Relaxed structures from a DFT study of a free-standing 0.9 nm thick (110) film of W (Im-3m); 4 atomic layers

They can include metastable forms, forms that only their symmetry keeps from distorting, and reference structures, such as a clean host or a free molecule. Many lattices were held, and may come from another functional.

A film (4 W atoms), relaxed in PBEsol:
4
Lattice="2.7477 0 0 -0.9159 2.5906 0 0 0 21.7" pbc="T T F"
W 0.916 1.295 7.587
W 0 0 9.737
W 0.916 1.295 11.963
W 0 0 14.113

A film (4 W atoms), relaxed in r2SCAN:
4
Lattice="2.7477 0 0 -0.9159 2.5906 0 0 0 21.7" pbc="T T F"
W 0.916 1.295 7.554
W 0 0 9.719
W 0.916 1.295 11.981
W 0 0 14.146
